Relaxed structures: F-43m InP(110) on Amm2 BaTiO3(010)

1 cell of InP(110) on 1 of BaTiO3(010), with [1-10] along [100]; the film is strained by −3.4% and −4.6% in the plane and +3.2% along its normal. The learned potential PET-MAD placed the film on the substrate, for up to three pairs of terminations. DFT then relaxed up to 6 Å on each side of the interface, with the rest of the substrate held and the rest of the film rigid, and the same atoms of each slab alone.

The strained slab of F-43m InP(110) alone (11 In and 11 P atoms), relaxed in r2SCAN+rVV10:
22
Lattice="3.9716 0 0 0 5.6833 0 0 0 35.84" pbc="T T F"
P 0.087 4.267 6.91
In 2.072 2.963 7.602
In 0.088 5.373 9.224
P 2.074 1.208 9.373
P 0.088 4.085 11.444
In 2.074 2.568 11.511
P 2.073 1.208 13.626
In 0.085 5.384 13.625
In 2.071 2.542 15.773
P 0.087 4.05 15.773
P 2.073 1.208 17.92
In 0.085 5.384 17.92
In 2.071 2.542 20.067
P 0.087 4.05 20.067
P 2.073 1.208 22.215
In 0.085 5.384 22.214
In 2.074 2.568 24.323
P 0.089 4.082 24.385
P 2.078 1.213 26.461
In 0.092 5.385 26.593
In 2.07 2.961 28.226
P 0.087 4.259 28.91
